Relaxed surfaces of Mg2Sn3O8 (P63mc)

Miller indices refer to the conventional cell with roughly a = 6.3 Å, c = 9.5 Å. A slab's termination, or an adsorbate's site, needn't be the most stable one. Unless it was free, the lattice is the bulk crystal's, which may come from another functional.

A (0001) slab (8 Mg, 32 O and 12 Sn atoms), relaxed in r2SCAN with the first 26 atoms held:
52
Lattice="6.2451 0 0 -3.1225 5.4084 0 0 0 31.7973" pbc="T T F"
Mg 3.123 1.803 11.825
O -1.389 2.803 12.129
O 1.389 2.803 12.129
O 0 5.21 12.129
O 0 0 12.249
Sn 0 1.779 13.315
Sn -1.582 4.519 13.315
Sn 1.582 4.519 13.315
O 1.585 0.915 14.267
O 4.66 0.915 14.267
O 3.123 3.579 14.267
O 0 3.606 14.435
Mg 3.123 1.803 15.308
Mg 0 3.606 16.489
O 3.123 0.199 16.794
O 1.733 2.605 16.794
O 4.512 2.605 16.794
O 0 0 16.914
Sn 1.54 0.889 17.979
Sn 4.705 0.889 17.979
Sn 3.123 3.63 17.979
O 0 1.83 18.932
O -1.538 4.493 18.932
O 1.538 4.493 18.932
O 3.123 1.803 19.099
Mg 0 3.606 19.973
O 3.123 0.128 7.541
O 1.672 2.64 7.541
O 4.573 2.64 7.541
O 0 0 7.573
Mg 0 3.606 7.734
Sn 1.558 0.9 8.59
Sn 4.687 0.9 8.59
Sn 3.123 3.609 8.59
O 0 1.843 9.593
O -1.527 4.487 9.593
O 1.527 4.487 9.593
O 3.123 1.803 9.793
Mg 0 3.606 10.642
Mg 3.123 1.803 21.046
O -1.432 2.779 21.573
O 1.432 2.779 21.573
O 0 5.259 21.573
O 0 0 21.734
Sn 0 1.797 22.762
Sn -1.566 4.51 22.762
Sn 1.566 4.51 22.762
O 1.525 0.881 23.82
O 4.72 0.881 23.82
O 0 3.606 23.81
O 3.123 3.647 23.82
Mg 3.123 1.803 24.297

A (10-10) slab (8 Mg, 32 O and 12 Sn atoms), relaxed in r2SCAN:
52
Lattice="6.2451 0 0 0 9.3292 0 0 0 25.1368" pbc="T T F"
O 0 5.438 6.895
O 3.123 5.117 7.251
Sn 1.513 6.079 8.016
Sn 4.732 6.079 8.016
O 1.711 2.136 8.209
O 4.534 2.136 8.209
Mg 3.123 3.485 8.827
O 0 7.227 8.835
O 3.123 7.258 8.818
Sn 0 1.562 8.969
Mg 3.123 0.834 9.08
O 1.706 4.939 9.705
O 4.539 4.939 9.705
O 1.363 0.268 10.04
O 4.882 0.268 10.04
O 3.123 2.321 10.721
Sn 3.123 6.215 10.704
Mg 0 8.165 10.725
O 0 2.591 10.848
Mg 0 4.595 10.762
O 1.525 7.087 11.596
O 4.72 7.087 11.596
Sn 1.572 1.434 11.745
Sn 4.673 1.434 11.745
O 0 0.267 12.437
O 3.123 5.083 12.45
O 3.123 0.418 12.686
O 0 4.932 12.7
Sn 1.572 6.098 13.392
Sn 4.673 6.098 13.392
O 1.525 2.422 13.541
O 4.72 2.422 13.541
O 0 7.256 14.289
Sn 3.123 1.55 14.432
Mg 0 3.501 14.412
O 3.123 6.986 14.416
Mg 0 9.259 14.375
O 1.363 4.933 15.097
O 4.882 4.933 15.097
O 1.706 0.275 15.432
O 4.539 0.275 15.432
Mg 3.123 5.499 16.057
Sn 0 6.227 16.168
O 0 2.563 16.302
O 3.123 2.593 16.319
Mg 3.123 8.149 16.31
O 1.711 6.801 16.928
O 4.534 6.801 16.928
Sn 1.513 1.414 17.121
Sn 4.732 1.414 17.121
O 3.123 0.452 17.886
O 0 0.774 18.242

A (10-13) slab (16 Mg, 64 O and 24 Sn atoms), relaxed in r2SCAN with the first 42 atoms held:
104
Lattice="6.2451 0 0 3.1225 18.7161 0 0 0 25.9658" pbc="T T F"
O 3.123 4.98 11.006
O 4.512 14.252 11.055
O 7.978 14.252 11.055
O 6.245 4.867 11.208
Sn 4.705 16.33 11.228
Sn 7.785 16.33 11.228
O 4.66 18.369 11.154
O 7.83 18.369 11.154
Mg 6.245 13.233 11.29
Mg 6.245 0.941 11.614
Mg 3.123 3.093 11.739
Sn 1.54 6.17 11.689
Sn 4.705 6.17 11.689
O 6.245 7.46 12.046
Mg 6.245 9.518 12.063
O 3.123 7.52 12.205
O 1.389 2.377 12.502
O 4.856 2.377 12.502
O 6.245 15.989 12.522
O 6.245 11.649 12.552
O 3.123 11.881 12.556
Sn 3.123 13.954 12.594
O 3.123 16.096 12.654
Sn 6.245 3.857 13.019
O 1.585 5.08 13.414
O 4.66 5.08 13.414
O 6.245 0.291 13.702
O 4.856 9.563 13.751
O 7.634 9.563 13.751
O 4.707 13.68 13.85
O 7.783 13.68 13.85
O 3.123 0.179 13.904
Sn 4.663 11.641 13.923
Sn 7.827 11.641 13.923
Mg 3.123 8.544 13.986
Mg 6.245 14.969 14.31
Sn 1.582 1.481 14.385
Sn 4.663 1.481 14.385
Mg 3.123 17.121 14.435
O 3.123 2.771 14.742
Mg 3.123 4.829 14.759
O 6.245 2.831 14.901
O 3.123 2.371 7.129
O 6.245 2.811 7.096
O 6.245 6.628 7.221
Sn 6.245 4.788 7.662
O 6.245 9.829 8.272
O 1.666 0.141 8.381
O 4.579 0.141 8.381
Sn 1.593 2.223 8.358
Sn 4.652 2.223 8.358
O 3.123 9.698 8.512
O 1.631 4.311 8.638
O 4.614 4.311 8.638
Mg 6.245 7.756 8.786
O 3.123 12.288 8.995
Mg 3.123 5.487 9.081
Sn 4.708 10.913 9.103
Sn 7.782 10.913 9.103
Mg 3.123 18.291 9.184
O 6.245 12.22 9.497
Mg 3.123 14.185 9.616
O 6.245 1.819 9.668
O 1.742 7.093 9.753
O 4.503 7.093 9.753
O 3.123 16.26 9.807
Sn 6.245 18.639 9.768
O 3.123 2.02 9.944
O 6.245 16.513 9.852
Sn 3.123 8.531 10.328
O 4.665 9.805 10.749
O 7.825 9.805 10.749
O 6.245 7.291 15.073
O 3.123 6.978 15.177
O 3.123 11.294 15.172
O 4.818 16.493 15.189
O 7.672 16.493 15.189
O 6.245 11.407 15.276
Sn 6.245 9.351 15.363
Sn 6.245 17.859 15.76
O 1.563 0.491 16.182
O 4.682 0.491 16.182
O 1.721 4.938 16.265
O 4.524 4.938 16.265
O 6.245 14.355 16.314
Mg 6.245 4.212 16.426
Sn 1.481 6.884 16.437
Sn 4.764 6.884 16.437
O 3.123 14.309 16.421
O 1.629 8.913 16.565
O 4.616 8.913 16.565
Mg 3.123 10.351 16.992
Sn 4.683 15.455 17.109
Sn 7.807 15.455 17.109
Mg 3.123 18.594 17.139
O 6.245 16.841 17.538
O 3.123 16.767 17.581
O 6.245 6.549 17.757
O 4.521 11.621 17.786
O 7.97 11.621 17.786
Mg 6.245 12.7 17.817
Sn 3.123 12.992 18.114
O 4.709 14.183 18.65
O 7.781 14.183 18.65

A (10-12) slab (12 Mg, 48 O and 18 Sn atoms), relaxed in r2SCAN with the first 28 atoms held:
78
Lattice="6.2451 0 0 0 14.2842 0 0 0 24.8076" pbc="T T F"
O 3.123 13.452 10.583
O 0 13.582 10.692
Sn 0 11.467 11.037
O 0 2.354 11.172
O 3.123 2.282 11.392
Mg 3.123 7.01 11.354
O 3.123 9.196 11.431
O 0 9.424 11.392
Sn 1.582 3.651 11.618
Sn 4.663 3.651 11.618
O 3.123 4.986 11.725
O 0 5.075 11.87
Mg 0 0.64 12.248
O 1.585 11.435 12.323
O 4.66 11.435 12.323
Mg 3.123 12.787 12.531
Sn 1.54 9.447 12.78
Sn 4.705 9.447 12.78
O 1.733 7.374 13.003
O 4.512 7.374 13.003
O 1.733 0.081 13.132
O 4.512 0.081 13.132
Sn 3.123 1.631 13.36
Mg 0 6.417 13.426
O 1.538 2.907 13.518
O 4.707 2.907 13.518
O 0 9.357 14.115
O 3.123 9.487 14.225
O 3.123 3.285 7.132
O 3.123 6.578 7.546
O 0 6.489 7.834
O 0 9.123 7.77
O 3.123 13.769 7.822
Sn 3.123 1.576 7.921
O 0 13.099 7.954
Mg 0 11.081 8.092
Sn 1.587 7.809 8.159
Sn 4.658 7.809 8.159
O 3.123 9.161 8.321
Mg 3.123 4.706 8.489
O 1.429 1.261 8.875
O 4.816 1.261 8.875
Mg 0 2.59 9.199
Sn 1.563 13.531 9.235
Sn 4.682 13.531 9.235
O 1.43 11.411 9.439
O 4.815 11.411 9.439
O 1.378 4.186 9.526
O 4.867 4.186 9.526
Sn 0 5.73 9.849
O 1.556 7.036 9.992
O 4.689 7.036 9.992
Mg 3.123 10.468 9.952
O 3.123 12.532 14.649
O 3.123 5.399 14.74
Sn 3.123 7.472 14.656
O 0 12.438 14.755
O 0 5.093 14.938
Mg 0 2.834 15.085
Sn 1.533 13.754 15.156
Sn 4.712 13.754 15.156
O 0 0.822 15.296
O 3.123 0.945 15.397
O 1.478 7.276 15.874
O 4.767 7.276 15.874
Mg 0 8.747 16.063
Sn 1.653 5.251 16.176
Sn 4.592 5.251 16.176
O 1.45 3.309 16.419
O 4.795 3.309 16.419
Mg 3.123 11.211 16.406
O 1.395 10.159 16.64
O 4.85 10.159 16.64
Mg 3.123 2.468 16.683
Sn 0 11.568 16.694
O 1.584 12.85 16.956
O 4.661 12.85 16.956
O 3.123 5.344 17.533
